Relaxed surfaces of Se3Cd4S5Mg4 (P-4m2)

Miller indices refer to the conventional cell with roughly a = 4.2 Å, c = 23.6 Å. A slab's termination, or an adsorbate's site, needn't be the most stable one. Unless it was free, the lattice is the bulk crystal's, which may come from another functional.

A (001) slab (8 Cd, 8 Mg, 10 S and 6 Se atoms), relaxed in r2SCAN with the first 22 atoms held:
32
Lattice="5.8855 0 0 0 5.8855 0 0 0 37.6625" pbc="T T F"
Se 2.943 0 12.047
Se 0 2.943 12.047
Cd 4.414 1.471 13.665
Cd 1.471 4.414 13.665
S 0 0 15.142
S 2.943 2.943 15.142
Mg 1.471 1.471 16.462
Mg 4.414 4.414 16.462
S 2.943 0 17.791
S 0 2.943 17.791
Mg 4.414 1.471 19.121
Mg 1.471 4.414 19.121
S 0 0 20.451
S 2.943 2.943 20.451
Mg 1.471 1.471 21.781
Mg 4.414 4.414 21.781
S 2.943 0 23.111
S 0 2.943 23.111
Mg 4.414 1.471 24.44
Mg 1.471 4.414 24.44
S 0 0 25.76
S 2.943 2.943 25.76
Cd 4.414 1.471 8.513
Se 2.697 3.188 8.762
Se 0.246 5.64 8.762
Cd 1.471 1.471 10.419
Cd 4.414 4.414 10.419
Cd 1.471 1.471 27.25
Cd 4.414 4.414 27.25
Se 3.187 0.244 28.906
Se 5.641 2.699 28.906
Cd 1.471 4.414 29.168

A (118) slab (20 Cd, 20 Mg, 25 S and 15 Se atoms), relaxed in r2SCAN with the first 20 atoms held:
80
Lattice="5.8855 0 0 0 33.1103 0 0 0 23.3849" pbc="T T F"
Cd 1.471 25.017 9.972
S 2.943 27.102 9.987
S 0 7.734 11.329
Cd 4.414 9.819 11.344
Mg 4.414 5.76 11.425
S 0 3.779 11.515
Se 0 12.003 11.46
Mg 4.414 1.798 11.603
Cd 4.414 14.187 11.575
Se 0 16.372 11.692
S 0 32.927 11.692
Cd 4.414 18.557 11.809
Mg 4.414 30.946 11.781
Se 0 20.74 11.925
S 0 28.964 11.87
Cd 4.414 22.924 12.041
Mg 4.414 26.984 11.96
S 0 25.009 12.056
S 2.943 5.642 13.398
Cd 1.471 7.727 13.413
Se 0.14 16.386 7.077
S 0.001 11.966 7.166
Se 0.149 20.716 7.285
S 0.018 7.907 7.37
S 0.036 3.887 7.532
Se 0.252 25.002 7.591
Mg 4.755 9.947 7.727
Cd 4.89 14.159 7.691
S 0.045 33.014 7.698
S 0.13 29.108 7.813
Mg 4.743 5.905 7.865
Cd 4.804 18.524 7.863
Mg 4.74 1.907 8.04
Cd 4.849 22.851 8.108
Mg 4.732 31.047 8.199
Cd 4.78 27.045 8.3
Cd 1.475 11.969 9.214
Mg 1.468 7.854 9.309
S 2.908 9.856 9.277
Se 2.911 14.181 9.393
Cd 1.399 16.362 9.394
Mg 1.464 3.866 9.491
S 2.923 5.864 9.459
S 2.926 1.881 9.637
Se 2.907 18.53 9.634
Cd 1.37 20.696 9.617
Mg 1.46 33.002 9.665
Mg 1.455 29.057 9.836
S 2.937 31.027 9.814
Se 2.938 22.831 9.863
Mg 1.455 3.686 13.549
Se 2.938 9.913 13.522
S 2.937 1.716 13.571
S 2.926 30.863 13.748
Mg 1.46 32.852 13.72
Cd 1.37 12.048 13.768
Se 2.907 14.213 13.751
S 2.923 26.879 13.926
Mg 1.464 28.878 13.894
Cd 1.399 16.381 13.99
Se 2.911 18.562 13.992
S 2.908 22.888 14.108
Mg 1.468 24.89 14.076
Cd 1.475 20.775 14.17
Cd 4.78 5.698 15.084
Mg 4.732 1.697 15.186
Cd 4.849 9.893 15.277
Mg 4.74 30.836 15.345
Cd 4.804 14.22 15.521
Mg 4.743 26.839 15.52
S 0.13 3.636 15.572
Cd 4.89 18.585 15.694
Mg 4.755 22.797 15.658
S 0.045 32.84 15.687
Se 0.252 7.742 15.794
S 0.036 28.857 15.853
S 0.018 24.836 16.015
Se 0.149 12.028 16.1
S 0.001 20.778 16.219
Se 0.14 16.357 16.308

A (001) slab (4 Cd, 4 Mg, 5 S and 3 Se atoms), relaxed in r2SCAN with the first 10 atoms held:
16
Lattice="4.1617 0 0 0 4.1617 0 0 0 36.0427" pbc="T T F"
Cd 2.081 0 12.045
S 0 0 13.522
Mg 0 2.081 14.842
S 2.081 2.081 16.171
Mg 2.081 0 17.501
S 0 0 18.831
Mg 0 2.081 20.161
S 2.081 2.081 21.491
Mg 2.081 0 22.82
S 0 0 24.14
Se 0 0 7.181
Cd 0 2.081 8.759
Se 2.081 2.081 10.436
Cd 0 2.081 25.604
Se 2.081 2.081 27.268
Cd 2.081 0 28.927

A (100) slab (12 Cd, 12 Mg, 15 S and 9 Se atoms), relaxed in r2SCAN with the first 16 atoms held:
48
Lattice="4.1617 0 0 0 23.2825 0 0 0 24.7841" pbc="T T F"
Se 0 0 11.352
Cd 2.081 1.62 11.352
S 0 6.332 11.352
Mg 2.081 7.652 11.352
S 0 11.641 11.352
Mg 2.081 12.971 11.352
S 0 16.95 11.352
Cd 2.081 18.427 11.352
Se 2.081 3.237 13.432
Cd 0 4.855 13.432
S 2.081 8.981 13.432
Mg 0 10.311 13.432
S 2.081 14.301 13.432
Mg 0 15.63 13.432
Se 2.081 20.045 13.432
Cd 0 21.663 13.432
Se 0 23.172 6.892
S 0 6.291 7.109
S 0 11.594 7.195
S 0 16.883 7.156
Cd 2.081 1.218 7.604
Mg 2.081 7.337 7.581
Mg 2.081 12.663 7.589
Cd 2.081 18.109 7.623
Cd 0 21.766 9.116
Se 2.081 3.233 9.239
Cd 0 4.881 9.196
Mg 0 15.647 9.248
S 2.081 9.006 9.321
Mg 0 10.318 9.259
S 2.081 14.339 9.323
Se 2.081 20.116 9.269
S 0 17.047 15.448
Se 0 0.014 15.545
S 0 6.326 15.505
Mg 2.081 7.652 15.539
S 0 11.685 15.457
Mg 2.081 12.987 15.527
Cd 2.081 18.532 15.647
Cd 2.081 1.683 15.654
Cd 0 4.414 17.105
Mg 0 10.018 17.199
Mg 0 15.356 17.163
Cd 0 21.262 17.158
S 2.081 8.953 17.581
S 2.081 14.29 17.574
Se 2.081 3.114 17.863
Se 2.081 19.929 17.88

A (201) slab (20 Cd, 20 Mg, 25 S and 15 Se atoms), relaxed in r2SCAN with the first 30 atoms held:
80
Lattice="4.1617 0 0 0 46.7506 0 0 0 24.6113" pbc="T T F"
Se 2.081 19.78 10.483
Cd 0 21.391 10.627
Se 0 46.38 10.771
Cd 2.081 1.243 10.916
Se 2.081 26.229 11.06
Cd 0 27.841 11.204
S 0 5.937 11.335
Mg 2.081 7.252 11.453
S 2.081 31.95 11.571
Mg 0 33.275 11.689
S 0 11.225 11.808
Mg 2.081 12.549 11.926
S 2.081 37.249 12.045
Mg 0 38.573 12.163
S 0 16.512 12.28
Cd 2.081 17.983 12.412
Se 2.081 42.97 12.556
Cd 0 44.582 12.7
Se 0 22.82 12.844
Cd 2.081 24.433 12.988
Se 2.081 2.669 13.132
Cd 0 4.28 13.276
S 0 29.127 13.408
Mg 2.081 30.442 13.525
S 2.081 8.39 13.643
Mg 0 9.715 13.762
S 0 34.415 13.88
Mg 2.081 35.739 13.999
S 2.081 13.689 14.117
Mg 0 15.012 14.235
S 0 6.189 7.23
S 2.081 32.212 7.511
S 0 11.583 7.686
Mg 2.081 7.107 7.785
S 2.081 37.615 7.926
Mg 0 33.186 7.995
S 0 16.792 8.069
Se 2.081 43.259 8.127
Mg 2.081 12.584 8.16
Mg 0 38.624 8.42
Se 0 23.009 8.536
Cd 2.081 17.963 8.617
Se 2.081 2.828 8.874
Cd 0 4.364 9.018
Cd 0 44.519 8.956
Cd 2.081 24.307 9.298
S 0 29.35 9.3
Mg 2.081 30.606 9.349
S 2.081 8.787 9.569
Mg 0 10.059 9.575
S 0 34.819 9.804
Mg 2.081 36.102 9.823
S 2.081 14.107 10.047
Mg 0 15.393 10.06
Cd 2.081 41.643 10.205
S 0 40.165 10.281
S 0 39.783 14.318
Cd 2.081 41.236 14.594
Se 2.081 19.449 14.652
Cd 0 21.061 14.873
Cd 0 27.214 14.862
Se 0 46.002 14.978
Cd 2.081 0.871 15.148
Mg 2.081 6.619 15.185
Se 2.081 25.759 15.407
Mg 0 32.581 15.421
S 0 5.537 15.665
Mg 2.081 11.852 15.668
S 2.081 31.446 15.731
Mg 0 37.93 15.855
S 0 10.745 15.966
Cd 2.081 17.294 16.11
S 2.081 36.838 16.174
S 0 16.045 16.45
Cd 0 43.803 16.373
Cd 2.081 23.507 16.737
Cd 0 3.339 16.915
Se 2.081 42.427 16.966
Se 0 22.158 17.301
Se 2.081 2.042 17.561
